Relaxed structures: Pm-3m CsCl(110) on Cmcm AgCuS(010)

4 cells of CsCl(110) on 3 of AgCuS(010), with [001] along [001]; the film is strained by +2.0% and −0.9% in the plane and −0.5% along its normal. The learned potential PET-MAD placed the film on the substrate, for up to three pairs of terminations. DFT then relaxed up to 6 Å on each side of the interface, with the rest of the substrate held and the rest of the film rigid, and the same atoms of each slab alone.

The interface (42 Ag, 28 Cl, 28 Cs, 42 Cu and 42 S atoms), relaxed in r2SCAN+rVV10:
182
Lattice="0 8.1124 0 -11.8018 0 0 0 0 57.6" pbc="T T F"
S -11.789 6.081 7.2
S -7.855 6.081 7.2
S -3.921 6.081 7.2
Cu -9.822 6.078 8.257
Cu -5.888 6.078 8.257
Cu -1.954 6.078 8.257
Ag -11.788 4.114 8.62
Ag -7.854 4.114 8.62
Ag -3.92 4.114 8.62
Ag -11.794 8.044 8.624
Ag -7.86 8.044 8.624
Ag -3.926 8.044 8.624
Cu -9.829 2.011 9.151
Cu -5.895 2.011 9.151
Cu -1.961 2.011 9.151
S -11.797 2.028 9.906
S -7.863 2.028 9.906
S -3.929 2.028 9.906
S -9.827 6.084 10.601
S -5.893 6.084 10.601
S -1.959 6.084 10.601
Cu -11.794 6.078 11.681
Cu -7.86 6.078 11.681
Cu -3.926 6.078 11.681
Ag -9.828 4.082 12.003
Ag -5.894 4.082 12.003
Ag -1.96 4.082 12.003
Ag -9.835 8.078 12.017
Ag -5.902 8.078 12.017
Ag -1.968 8.078 12.017
Cu -7.869 2.024 12.229
Cu -3.935 2.024 12.229
Cu -0.001 2.024 12.229
S -9.835 2.028 13.322
S -5.901 2.028 13.322
S -1.967 2.028 13.322
S -7.868 6.084 13.959
S -3.934 6.084 13.959
S 0 6.084 13.959
Cu -9.835 6.084 15.044
Cu -5.901 6.084 15.044
Cu -1.967 6.084 15.044
Ag -7.868 0 15.32
Ag -3.934 0 15.32
Ag 0 0 15.32
Ag -7.868 4.056 15.32
Ag -3.934 4.056 15.32
Ag 0 4.056 15.32
Cu -9.835 2.028 15.596
Cu -5.901 2.028 15.596
Cu -1.967 2.028 15.596
S -7.868 2.028 16.681
S -3.934 2.028 16.681
S 0 2.028 16.681
S -9.835 6.084 17.318
S -5.901 6.084 17.318
S -1.967 6.084 17.318
Cu -7.868 6.084 18.403
Cu -3.934 6.084 18.403
Cu 0 6.084 18.403
Ag -9.835 0 18.679
Ag -5.901 0 18.679
Ag -1.967 0 18.679
Ag -9.835 4.056 18.679
Ag -5.901 4.056 18.679
Ag -1.967 4.056 18.679
Cu -7.868 2.028 18.955
Cu -3.934 2.028 18.955
Cu 0 2.028 18.955
S -9.835 2.028 20.04
S -5.901 2.028 20.04
S -1.967 2.028 20.04
S -7.868 6.084 20.677
S -3.934 6.084 20.677
S 0 6.084 20.677
Cu -9.835 6.084 21.762
Cu -5.901 6.084 21.762
Cu -1.967 6.084 21.762
Ag -7.868 0 22.038
Ag -3.934 0 22.038
Ag 0 0 22.038
Ag -7.868 4.056 22.038
Ag -3.934 4.056 22.038
Ag 0 4.056 22.038
Cu -9.835 2.028 22.314
Cu -5.901 2.028 22.314
Cu -1.967 2.028 22.314
S -7.868 2.028 23.399
S -3.934 2.028 23.399
S 0 2.028 23.399
S -9.835 6.084 24.036
S -5.901 6.084 24.036
S -1.967 6.084 24.036
Cu -7.866 6.09 25.128
Cu -3.934 6.089 25.123
Cu -0.002 6.089 25.128
Ag -9.835 0.042 25.307
Ag -5.897 0.047 25.323
Ag -1.974 0.045 25.327
Ag -9.837 4.027 25.329
Ag -5.897 4.028 25.359
Ag -1.973 4.025 25.352
Cu -7.854 2.032 25.685
Cu -3.936 2.032 25.698
Cu -0.016 2.032 25.685
S -9.836 2.028 26.715
S -5.902 2.026 26.774
S -1.968 2.027 26.772
S -7.848 6.1 27.441
S -3.94 6.094 27.44
S -0.027 6.098 27.44
Cu -9.839 6.054 28.157
Cu -5.895 6.02 28.27
Cu -1.983 6.053 28.267
Ag -3.937 0.06 28.703
Ag -3.93 3.995 28.694
Ag -11.787 0.033 28.763
Ag -7.887 0.033 28.765
Ag -11.789 4.032 28.755
Ag -7.891 4.032 28.755
Cu -9.837 2.033 29.02
Cu -5.932 2.035 29.146
Cu -1.941 2.03 29.145
S -11.763 2.036 30.124
S -7.912 2.036 30.125
S -3.936 2.03 30.108
Cl -6.916 6.074 32.623
Cl -0.933 6.074 32.626
Cs -9.825 0.047 32.932
Cs -9.826 3.99 32.932
Cs -3.924 4.04 33.057
Cs -3.923 8.11 33.052
Cl -6.775 2.016 33.272
Cl -1.073 2.016 33.275
Cl -9.824 6.073 35.782
Cl -9.825 2.017 35.864
Cl -3.924 2.017 35.937
Cs -6.885 4.073 35.882
Cs -0.963 4.073 35.884
Cl -3.924 6.074 35.855
Cs -6.885 8.073 35.882
Cs -0.963 8.071 35.883
Cl -6.874 2.017 38.753
Cl -0.973 2.017 38.753
Cs -9.825 4.045 38.753
Cs -3.924 4.045 38.753
Cl -6.874 6.073 38.753
Cl -0.973 6.073 38.753
Cs -9.825 8.101 38.753
Cs -3.924 8.101 38.753
Cl -9.825 2.017 41.633
Cl -3.924 2.017 41.633
Cs -6.874 4.045 41.633
Cs -0.973 4.045 41.633
Cl -9.825 6.073 41.633
Cl -3.924 6.073 41.633
Cs -6.874 8.101 41.633
Cs -0.973 8.101 41.633
Cl -6.874 2.017 44.513
Cl -0.973 2.017 44.513
Cs -9.825 4.045 44.513
Cs -3.924 4.045 44.513
Cl -6.874 6.073 44.513
Cl -0.973 6.073 44.513
Cs -9.825 8.101 44.513
Cs -3.924 8.101 44.513
Cl -9.826 2.015 47.433
Cl -3.925 2.015 47.433
Cs -6.866 4.05 47.411
Cs -0.965 4.05 47.411
Cl -9.826 6.072 47.433
Cl -3.925 6.072 47.433
Cs -6.866 8.106 47.411
Cs -0.965 8.106 47.411
Cl -6.884 2.017 50.261
Cl -0.983 2.017 50.261
Cs -9.828 4.046 50.283
Cs -3.927 4.046 50.283
Cl -6.884 6.073 50.261
Cl -0.983 6.073 50.261
Cs -9.828 8.102 50.283
Cs -3.927 8.102 50.283

The strained slab of Pm-3m CsCl(110) alone (28 Cl and 28 Cs atoms), relaxed in r2SCAN+rVV10:
56
Lattice="0 8.1124 0 -11.8018 0 0 0 0 30.72" pbc="T T F"
Cl -6.877 2.012 6.735
Cl -0.976 2.012 6.735
Cs -9.822 4.041 6.708
Cs -3.921 4.041 6.708
Cl -6.877 6.068 6.735
Cl -0.976 6.068 6.735
Cs -9.822 8.097 6.708
Cs -3.921 8.097 6.708
Cl -9.821 2.01 9.562
Cl -3.92 2.01 9.562
Cs -6.869 4.038 9.587
Cs -0.968 4.038 9.587
Cl -9.821 6.067 9.562
Cl -3.92 6.067 9.562
Cs -6.869 8.095 9.587
Cs -0.968 8.095 9.587
Cl -6.867 2.011 12.482
Cl -0.966 2.011 12.482
Cs -9.817 4.039 12.482
Cs -3.916 4.039 12.482
Cl -6.867 6.067 12.482
Cl -0.966 6.067 12.482
Cs -9.817 8.095 12.482
Cs -3.916 8.095 12.482
Cl -9.817 2.011 15.362
Cl -3.916 2.011 15.362
Cs -6.867 4.039 15.362
Cs -0.966 4.039 15.362
Cl -9.817 6.067 15.362
Cl -3.916 6.067 15.362
Cs -6.867 8.095 15.362
Cs -0.966 8.095 15.362
Cl -6.867 2.011 18.242
Cl -0.966 2.011 18.242
Cs -9.817 4.039 18.242
Cs -3.916 4.039 18.242
Cl -6.867 6.067 18.242
Cl -0.966 6.067 18.242
Cs -9.817 8.095 18.242
Cs -3.916 8.095 18.242
Cs -6.859 4.044 21.14
Cs -0.958 4.044 21.14
Cs -6.859 8.101 21.14
Cs -0.958 8.101 21.14
Cl -9.819 2.01 21.162
Cl -3.918 2.01 21.162
Cl -9.819 6.066 21.162
Cl -3.918 6.066 21.162
Cl -6.877 2.011 23.99
Cl -0.976 2.011 23.99
Cs -9.821 4.04 24.012
Cs -3.92 4.04 24.012
Cl -6.877 6.067 23.99
Cl -0.976 6.067 23.99
Cs -9.821 8.096 24.012
Cs -3.92 8.096 24.012
